Relaxed point defects in TaC (P63/mmc)

Each is one defect in a periodic cell, named by the atoms that it adds and removes. Nearby atoms may have rearranged, and its site needn't be the most stable one. Unless it was free, the lattice is the bulk crystal's, which may come from another functional.

Cu in place of one Ta atom (C36CuTa35), relaxed in r2SCAN:
72
Lattice="-9.3665 0 0 4.6832 -8.1116 0 0 0 10.4986" pbc="T T T"
Ta -3.153 -5.462 0
Ta 3.153 -5.462 0
Ta -4.683 -2.704 0.044
Ta -1.53 -2.65 0
Ta 1.53 -2.65 0
Ta -6.307 0 0
Ta -3.06 0 0
Cu 0 0 0
C -4.683 -6.284 1.294
C -1.564 -6.311 1.265
C 1.564 -6.311 1.265
C -6.247 -3.607 1.274
C -3.12 -3.607 1.274
C 0 -3.601 1.265
C -7.783 -0.914 1.294
C -4.683 -0.899 1.274
C -1.583 -0.914 1.294
Ta -3.13 -7.215 2.605
Ta 0 -7.211 2.614
Ta 3.13 -7.215 2.605
Ta -1.562 -4.506 2.614
Ta 1.562 -4.506 2.614
Ta 0 -1.794 2.605
Ta -4.683 -4.482 2.653
Ta -6.223 -1.815 2.653
Ta -3.143 -1.815 2.653
C -4.683 -6.307 3.979
C -1.567 -6.312 3.977
C 1.567 -6.312 3.977
C -6.245 -3.605 3.994
C -3.122 -3.605 3.994
C 0 -3.599 3.977
C -7.804 -0.902 3.979
C -4.683 -0.901 3.994
C -1.563 -0.902 3.979
Ta -3.121 -5.406 5.249
Ta 0 -5.408 5.231
Ta 3.121 -5.406 5.249
Ta -1.562 -2.706 5.249
Ta 1.562 -2.706 5.249
Ta -6.242 0 5.249
Ta -3.125 0 5.249
Ta 0 0 5.249
Ta -4.683 -2.704 5.268
C -3.12 -7.209 6.52
C 0 -7.211 6.505
C 3.12 -7.209 6.52
C -4.683 -4.513 6.522
C -1.561 -4.506 6.505
C 1.561 -4.506 6.505
C -6.25 -1.799 6.522
C -3.117 -1.799 6.522
C 0 -1.805 6.52
Ta -1.54 -6.297 7.846
Ta 1.54 -6.297 7.846
Ta 0 -3.63 7.846
Ta -4.683 -6.318 7.894
Ta -6.245 -3.606 7.884
Ta -3.121 -3.606 7.884
Ta -7.813 -0.897 7.894
Ta -4.683 -0.9 7.884
Ta -1.554 -0.897 7.894
C -3.1 -7.198 9.205
C 0 -7.213 9.225
C 3.1 -7.198 9.205
C -4.683 -4.51 9.234
C -1.563 -4.505 9.225
C 1.563 -4.505 9.225
C -6.248 -1.801 9.234
C -3.119 -1.801 9.234
C 0 -1.828 9.205
Ta 0 -5.408 10.455

Cu in place of one C atom (C35CuTa36), relaxed in r2SCAN:
72
Lattice="-9.3665 0 0 4.6832 -8.1116 0 0 0 10.4986" pbc="T T T"
Ta -1.566 -8.105 0.003
Ta 1.573 -8.105 0.002
Ta 0.004 -5.422 0.023
Ta -7.788 -2.694 0.023
Ta -4.68 -2.711 0.002
Ta -1.572 -2.693 0.023
C -1.544 -6.31 1.264
C 1.551 -6.31 1.264
C -6.245 -3.59 1.264
C -3.115 -3.59 1.264
C 0.004 -3.603 1.275
C -7.793 -0.909 1.264
C -4.68 -0.899 1.262
C -1.567 -0.909 1.264
Cu -4.68 -6.307 1.436
Ta 0.003 -7.217 2.639
Ta -1.554 -4.502 2.622
Ta 1.561 -4.502 2.622
Ta -6.233 -1.796 2.639
Ta -3.126 -1.796 2.639
Ta 0.004 -1.805 2.622
Ta -2.951 -7.305 2.692
Ta 2.957 -7.305 2.692
Ta -4.68 -4.31 2.692
C -4.68 -6.307 3.837
C -1.532 -6.295 4.008
C 1.538 -6.295 4.008
C -6.264 -3.587 4.008
C -3.095 -3.587 4.008
C 0.004 -3.603 3.974
C -7.799 -0.928 4.008
C -4.68 -0.899 4.006
C -1.56 -0.928 4.008
Ta -4.68 -8.1 5.224
Ta -6.233 -5.411 5.224
Ta -3.127 -5.411 5.226
Ta 0.003 -5.409 5.258
Ta -7.799 -2.7 5.258
Ta -4.68 -2.698 5.267
Ta -1.561 -2.7 5.258
Ta -6.238 0 5.267
Ta -3.123 0 5.267
C -3.126 -7.204 6.516
C 0.003 -7.216 6.531
C 3.133 -7.204 6.515
C -4.68 -4.513 6.516
C -1.574 -4.514 6.513
C 1.581 -4.514 6.513
C -6.234 -1.797 6.531
C -3.126 -1.797 6.531
C 0.003 -1.782 6.513
Ta -4.68 -6.307 7.883
Ta -1.555 -6.306 7.866
Ta 1.562 -6.306 7.866
Ta -6.243 -3.601 7.866
Ta -3.117 -3.601 7.866
Ta 0.004 -3.603 7.891
Ta -7.801 -0.902 7.866
Ta -4.68 -0.899 7.884
Ta -1.558 -0.902 7.866
C -3.112 -7.212 9.221
C 0.004 -7.216 9.235
C 3.119 -7.212 9.221
C -4.68 -4.497 9.221
C -1.533 -4.49 9.209
C 1.54 -4.49 9.209
C -6.234 -1.797 9.235
C -3.125 -1.797 9.235
C 0.004 -1.829 9.209
Ta -3.036 -5.358 10.387
Ta 3.044 -5.358 10.387
Ta 0.004 -0.093 10.387
